Relaxed structures from a DFT study of a free-standing (001) film of 8 cation layers cut from polar orthorhombic (Pca21) ZrO2; polar axis c, with 1 × (OH⁻ added on the positive face and H⁺ added on the negative face) per 27 Å² cell

They can include metastable forms, forms that only their symmetry keeps from distorting, and reference structures, such as a clean host or a free molecule. Many lattices were held, and may come from another functional. Learned potentials proposed many of the starting structures, and made any amorphous part.

A film (2 H, 33 O and 16 Zr atoms), relaxed in r2SCAN+rVV10:
51
Lattice="5.0622 0 0 0 5.2732 0 0 0 35" pbc="T T F"
H 1.433 2.08 7.011
O 2.147 1.41 7.107
O 0.328 3.324 7.737
O 4.431 0.53 8.192
Zr 3.741 2.36 8.38
Zr 1.176 5.115 8.397
O 2.669 3.882 9.375
O 2.208 1.255 9.647
O 4.563 2.058 10.344
O 0.417 4.624 10.341
Zr 3.67 0.172 10.801
Zr 1.346 2.791 10.866
O 2.746 4.006 12.038
O 2.315 1.369 12.13
O 4.659 0.639 12.734
O 0.418 3.271 12.781
Zr 3.717 2.441 13.364
Zr 1.347 5.092 13.361
O 2.327 1.221 14.649
O 2.743 3.862 14.618
O 4.684 1.941 15.252
O 0.386 4.584 15.257
Zr 3.709 0.15 15.898
Zr 1.36 2.789 15.891
O 2.328 1.387 17.184
O 2.733 4.021 17.171
O 4.687 0.666 17.785
O 0.374 3.305 17.775
Zr 3.715 2.454 18.438
Zr 1.353 5.09 18.434
O 2.327 1.217 19.725
O 2.731 3.855 19.709
O 4.693 1.934 20.322
O 0.37 4.566 20.323
Zr 3.698 0.143 20.971
Zr 1.369 2.783 20.978
O 2.723 4.027 22.244
O 2.331 1.388 22.283
O 4.68 0.661 22.856
O 0.371 3.302 22.865
Zr 1.33 5.095 23.502
Zr 3.763 2.423 23.562
O 2.699 3.869 24.715
O 2.296 1.21 24.814
O 4.699 1.919 25.483
O 0.291 4.536 25.456
Zr 1.466 2.824 26.017
Zr 3.55 0.057 26.068
O 2.596 4.055 27.222
O 2.429 1.471 27.382
H 2.852 2.091 27.989

A film (2 H, 33 O and 16 Zr atoms), relaxed in r2SCAN+rVV10:
51
Lattice="5.0622 0 0 0 5.2732 0 0 0 34.9" pbc="T T F"
H 1.44 2.106 7.012
O 2.153 1.435 7.106
O 0.334 3.347 7.737
O 4.436 0.551 8.198
Zr 3.747 2.382 8.38
Zr 1.183 5.137 8.397
O 2.675 3.904 9.372
O 2.215 1.278 9.644
O 4.568 2.083 10.346
O 0.426 4.647 10.342
Zr 3.678 0.193 10.798
Zr 1.353 2.81 10.864
O 2.754 4.026 12.033
O 2.322 1.388 12.125
O 4.665 0.658 12.73
O 0.427 3.29 12.78
Zr 3.724 2.461 13.357
Zr 1.355 5.111 13.355
O 2.333 1.241 14.64
O 2.75 3.882 14.611
O 4.688 1.963 15.247
O 0.394 4.606 15.252
Zr 3.715 0.169 15.89
Zr 1.366 2.808 15.882
O 2.333 1.406 17.172
O 2.74 4.04 17.161
O 4.69 0.686 17.776
O 0.381 3.324 17.769
Zr 3.718 2.475 18.425
Zr 1.358 5.111 18.422
O 2.332 1.241 19.708
O 2.737 3.879 19.697
O 4.695 1.959 20.31
O 0.376 4.596 20.313
Zr 3.701 0.169 20.959
Zr 1.371 2.807 20.961
O 2.731 4.049 22.232
O 2.334 1.413 22.255
O 0.375 3.331 22.841
O 4.678 0.694 22.854
Zr 3.754 2.466 23.535
Zr 1.329 5.12 23.489
O 2.708 3.904 24.705
O 2.304 1.265 24.772
O 0.298 4.564 25.419
O 4.686 1.962 25.507
Zr 3.558 0.119 26.01
Zr 1.476 2.876 26.045
O 2.547 4.163 27.201
O 2.347 1.459 27.375
H 1.949 0.744 27.888

A film (2 H, 33 O and 16 Zr atoms), relaxed in r2SCAN+rVV10:
51
Lattice="5.0622 0 0 0 5.2732 0 0 0 34.8" pbc="T T F"
O 2.085 1.416 7.009
H 0.906 2.619 7.079
O 0.262 3.317 7.39
O 4.436 0.504 8.047
Zr 3.557 2.269 8.129
Zr 1.22 5.201 8.173
O 2.627 3.863 9.115
O 2.201 1.247 9.487
O 4.551 2.067 10.145
O 0.429 4.627 10.151
Zr 3.708 0.179 10.616
Zr 1.309 2.807 10.689
O 2.749 4.02 11.836
O 2.315 1.383 11.945
O 4.665 0.654 12.537
O 0.416 3.289 12.596
Zr 3.708 2.456 13.166
Zr 1.36 5.111 13.165
O 2.744 3.88 14.421
O 2.329 1.239 14.457
O 4.682 1.959 15.058
O 0.389 4.604 15.065
Zr 3.712 0.167 15.706
Zr 1.357 2.807 15.696
O 2.325 1.405 16.99
O 2.732 4.039 16.975
O 4.683 0.685 17.592
O 0.371 3.325 17.581
Zr 3.71 2.474 18.242
Zr 1.351 5.109 18.237
O 2.323 1.239 19.529
O 2.727 3.877 19.512
O 4.688 1.959 20.126
O 0.366 4.592 20.127
Zr 3.694 0.167 20.775
Zr 1.364 2.807 20.781
O 2.718 4.052 22.046
O 2.325 1.414 22.085
O 4.673 0.692 22.66
O 0.366 3.333 22.667
Zr 1.324 5.126 23.303
Zr 3.756 2.456 23.363
O 2.695 3.906 24.516
O 2.288 1.247 24.615
O 4.692 1.958 25.287
O 0.286 4.574 25.255
Zr 1.46 2.864 25.818
Zr 3.544 0.096 25.869
O 2.587 4.097 27.023
O 2.425 1.512 27.182
H 2.848 2.13 27.791
